Relaxed crystal structures

Mn2TiGe (Fm-3m), relaxed in r2SCAN+rVV10:
{"group": "Fm-3m", "cell": {"a": 6.044}, "sites": [["Ti", "4b", 0.5, 0.5, 0.5], ["Mn", "8c", 0.25, 0.25, 0.25], ["Ge", "4a", 0, 0, 0]]}

Ti2MnNiGe2 (Pmn21), relaxed in r2SCAN+rVV10:
{"group": "Pmn2_1", "cell": {"a": 3.704, "b": 6.257, "c": 7.361}, "sites": [["Ti", "2a", 0, 0.7845, 0.682], ["Ti", "2a", 0, 0.2795, 0.8238], ["Mn", "2a", 0, 0.888, 0.0628], ["Ni", "2a", 0, 0.3936, 0.4456], ["Ge", "2a", 0, 0.5035, 0.1309], ["Ge", "2a", 0, 0.0126, 0.3731]]}

Ti2MnNiSi2 (Pmn21), relaxed in r2SCAN+rVV10:
{"group": "Pmn2_1", "cell": {"a": 3.639, "b": 6.149, "c": 7.176}, "sites": [["Ti", "2a", 0, 0.7811, 0.68], ["Ti", "2a", 0, 0.2723, 0.8238], ["Mn", "2a", 0, 0.893, 0.0647], ["Ni", "2a", 0, 0.3971, 0.4439], ["Si", "2a", 0, 0.5117, 0.1283], ["Si", "2a", 0, 0.023, 0.3739]]}

Ti2MnNiGeSi (Pmn21), relaxed in r2SCAN+rVV10:
{"group": "Pmn2_1", "cell": {"a": 3.658, "b": 6.223, "c": 7.286}, "sites": [["Ti", "2a", 0, 0.7786, 0.681], ["Ti", "2a", 0, 0.2823, 0.8256], ["Mn", "2a", 0, 0.8835, 0.0648], ["Ni", "2a", 0, 0.4025, 0.4463], ["Si", "2a", 0, 0.5077, 0.1314], ["Ge", "2a", 0, 0.0163, 0.3734]]}

Ti2MnNiGe2 (P21/m), relaxed in r2SCAN+rVV10:
{"group": "P2_1/m", "cell": {"a": 6.247, "b": 3.719, "c": 7.346, "beta": 90.5}, "sites": [["Ti", "2e", 0.0267, 0.25, 0.6742], ["Ti", "2e", 0.5325, 0.25, 0.8141], ["Mn", "2e", 0.1493, 0.25, 0.0624], ["Ni", "2e", 0.6387, 0.25, 0.4425], ["Ge", "2e", 0.7572, 0.25, 0.1382], ["Ge", "2e", 0.2641, 0.25, 0.3833]]}

Ti2MnNiSi2 (P21/m), relaxed in r2SCAN+rVV10:
{"group": "P2_1/m", "cell": {"a": 6.137, "b": 3.653, "c": 7.172, "beta": 90.24}, "sites": [["Ti", "2e", 0.0225, 0.25, 0.6737], ["Ti", "2e", 0.5297, 0.25, 0.8184], ["Mn", "2e", 0.1524, 0.25, 0.0623], ["Ni", "2e", 0.641, 0.25, 0.4419], ["Si", "2e", 0.7643, 0.25, 0.1382], ["Si", "2e", 0.2717, 0.25, 0.3836]]}

Ti2CrCoAs2 (P21/m), relaxed in optB88-vdW:
{"group": "P2_1/m", "cell": {"a": 6.233, "b": 3.678, "c": 7.315, "beta": 91.6}, "sites": [["Ti", "2e", 0.0322, 0.25, 0.6716], ["Ti", "2e", 0.5404, 0.25, 0.8175], ["Cr", "2e", 0.1345, 0.25, 0.0564], ["Co", "2e", 0.6402, 0.25, 0.4421], ["As", "2e", 0.7532, 0.25, 0.1385], ["As", "2e", 0.2626, 0.25, 0.3771]]}

TiMnRuGa (F-43m), relaxed in r2SCAN+rVV10:
{"group": "F-43m", "cell": {"a": 6.05}, "sites": [["Ti", "4b", 0.5, 0.5, 0.5], ["Mn", "4c", 0.25, 0.25, 0.25], ["Ru", "4d", 0.75, 0.75, 0.75], ["Ga", "4a", 0, 0, 0]]}

TiMnRuAl (F-43m), relaxed in r2SCAN+rVV10:
{"group": "F-43m", "cell": {"a": 6.049}, "sites": [["Ti", "4b", 0.5, 0.5, 0.5], ["Mn", "4c", 0.25, 0.25, 0.25], ["Ru", "4d", 0.75, 0.75, 0.75], ["Al", "4a", 0, 0, 0]]}

TiMnOsAl (F-43m), relaxed in r2SCAN+rVV10:
{"group": "F-43m", "cell": {"a": 6.071}, "sites": [["Ti", "4b", 0.5, 0.5, 0.5], ["Mn", "4c", 0.25, 0.25, 0.25], ["Os", "4d", 0.75, 0.75, 0.75], ["Al", "4a", 0, 0, 0]]}

TiMnFeGa (F-43m), relaxed in r2SCAN+rVV10:
{"group": "F-43m", "cell": {"a": 6.001}, "sites": [["Ti", "4b", 0.5, 0.5, 0.5], ["Mn", "4c", 0.25, 0.25, 0.25], ["Fe", "4d", 0.75, 0.75, 0.75], ["Ga", "4a", 0, 0, 0]]}

TiMnFeGa (F-43m), relaxed in optB88-vdW:
{"group": "F-43m", "cell": {"a": 5.867}, "sites": [["Ti", "4b", 0.5, 0.5, 0.5], ["Mn", "4c", 0.25, 0.25, 0.25], ["Fe", "4d", 0.75, 0.75, 0.75], ["Ga", "4a", 0, 0, 0]]}

HfTiMnNiSi2 (P21/m), relaxed in r2SCAN+rVV10:
{"group": "P2_1/m", "cell": {"a": 6.24, "b": 3.73, "c": 7.293, "beta": 89.69}, "sites": [["Hf", "2e", 0.0227, 0.25, 0.6768], ["Ti", "2e", 0.5269, 0.25, 0.8191], ["Mn", "2e", 0.1561, 0.25, 0.0633], ["Ni", "2e", 0.6423, 0.25, 0.4416], ["Si", "2e", 0.7584, 0.25, 0.1302], ["Si", "2e", 0.2844, 0.25, 0.3813]]}

HfTiMnNiSi2 (P21/m), relaxed in optB88-vdW:
{"group": "P2_1/m", "cell": {"a": 6.278, "b": 3.726, "c": 7.269, "beta": 89.53}, "sites": [["Hf", "2e", 0.0209, 0.25, 0.6831], ["Ti", "2e", 0.5258, 0.25, 0.8197], ["Mn", "2e", 0.1487, 0.25, 0.0649], ["Ni", "2e", 0.6458, 0.25, 0.438], ["Si", "2e", 0.7611, 0.25, 0.1197], ["Si", "2e", 0.2836, 0.25, 0.3776]]}

HfTiMnNiSi2 (P31m), relaxed in r2SCAN+rVV10:
{"group": "P31m", "cell": {"a": 6.293, "c": 7.403}, "sites": [["Hf", "3c", 0.576, 0, 0.25], ["Ti", "3c", 0.5824, 0, 0.7526], ["Mn", "3c", 0.2382, 0, -0.0088], ["Ni", "3c", 0.2484, 0, 0.5033], ["Si", "2b", "1/3", "2/3", 0.9895], ["Si", "2b", "1/3", "2/3", 0.513], ["Si", "1a", 0, 0, 0.2584], ["Si", "1a", 0, 0, 0.735]]}
